Relaxed point defects in Zr5Si3 (P63/mcm)

Each is one defect in a periodic cell, named by the atoms that it adds and removes. Nearby atoms may have rearranged, and its site needn't be the most stable one. Unless it was free, the lattice is the bulk crystal's, which may come from another functional.

One Zr vacancy (Si18Zr29), relaxed in r2SCAN:
47
Lattice="3.9984 -6.9255 5.5723 -7.9969 0 5.5723 -3.9984 -6.9255 -5.5723" pbc="T T T"
Si -1.572 -11.169 -1.381
Zr -2.98 -8.687 -1.372
Si -8.889 -6.932 -1.38
Zr -6.017 -6.927 -1.389
Zr -2.974 -5.155 -1.404
Si -1.568 -2.679 -1.425
Zr -7.997 -9.234 0.022
Zr -7.981 -4.626 0
Zr 0 -4.598 0
Zr -1.017 -12.089 1.372
Si -6.46 -11.153 1.425
Si -2.462 -9.628 1.381
Zr -5.02 -8.698 1.404
Zr -9.949 -6.924 1.404
Si -7.103 -6.944 1.425
Zr -1.964 -6.926 1.372
Si 0.89 -6.905 1.381
Zr -5.006 -5.177 1.389
Si -2.451 -4.233 1.38
Si -6.439 -2.687 1.38
Zr -1.011 -1.747 1.389
Zr 0 -9.234 2.596
Zr -3.998 -11.554 2.786
Zr -7.987 -4.611 2.786
Zr -0.01 -4.611 2.786
Zr -3.998 -2.308 2.786
Zr -7.997 -9.234 2.976
Si -1.536 -11.153 4.147
Si -0.894 -6.944 4.147
Zr -6.98 -12.089 4.2
Si -5.535 -9.628 4.191
Zr -2.977 -8.698 4.168
Si -8.887 -6.905 4.191
Zr -6.033 -6.926 4.2
Zr 1.952 -6.924 4.168
Zr -2.991 -5.177 4.183
Si -5.546 -4.233 4.192
Si -1.558 -2.687 4.192
Zr -6.986 -1.747 4.183
Zr 0 -9.234 5.551
Zr -0.016 -4.626 5.572
Zr -5.016 -8.687 6.944
Si -6.425 -11.169 6.953
Zr -1.98 -6.927 6.962
Si 0.893 -6.932 6.952
Zr -5.023 -5.155 6.976
Si -6.429 -2.679 6.997

One Si vacancy (Si17Zr30, net moment 1 μB), relaxed in r2SCAN:
47
Lattice="3.9984 -6.9255 5.5723 -7.9969 0 5.5723 -3.9984 -6.9255 -5.5723" pbc="T T T"
Zr -6.012 -6.925 -1.498
Si -1.55 -11.147 -1.415
Zr -2.987 -8.679 -1.393
Si -8.897 -6.925 -1.39
Zr -2.987 -5.172 -1.393
Si -1.55 -2.704 -1.415
Zr -4.001 -11.527 -0.003
Zr -7.991 -9.18 -0.007
Zr -7.991 -4.671 -0.007
Zr -4.001 -2.324 -0.003
Zr -1.015 -12.083 1.382
Si -6.444 -11.128 1.389
Si -2.46 -9.607 1.393
Zr -5.015 -8.637 1.399
Zr -10.024 -6.925 1.392
Zr -1.94 -6.925 1.385
Si 0.901 -6.925 1.425
Zr -5.015 -5.214 1.399
Si -2.46 -4.244 1.393
Si -6.444 -2.723 1.389
Zr -1.015 -1.768 1.382
Zr -3.999 -11.535 2.788
Zr -7.984 -9.177 2.791
Zr -0.006 -9.244 2.782
Zr -7.984 -4.674 2.791
Zr -0.006 -4.607 2.782
Zr -3.999 -2.316 2.788
Zr -6.985 -12.078 4.169
Si -1.556 -11.181 4.193
Si -5.541 -9.605 4.18
Zr -2.97 -8.692 4.184
Si -8.886 -6.925 4.172
Si -0.886 -6.925 4.18
Zr 1.982 -6.925 4.171
Zr -2.97 -5.159 4.184
Si -5.541 -4.246 4.18
Si -1.556 -2.67 4.193
Zr -6.985 -1.773 4.169
Zr -5.998 -6.925 4.288
Zr -7.995 -9.235 5.566
Zr -7.995 -4.616 5.566
Si 0.89 -6.925 6.924
Si -6.433 -11.165 6.963
Zr -5.011 -8.703 6.962
Zr -1.97 -6.925 6.965
Zr -5.011 -5.148 6.962
Si -6.433 -2.686 6.963
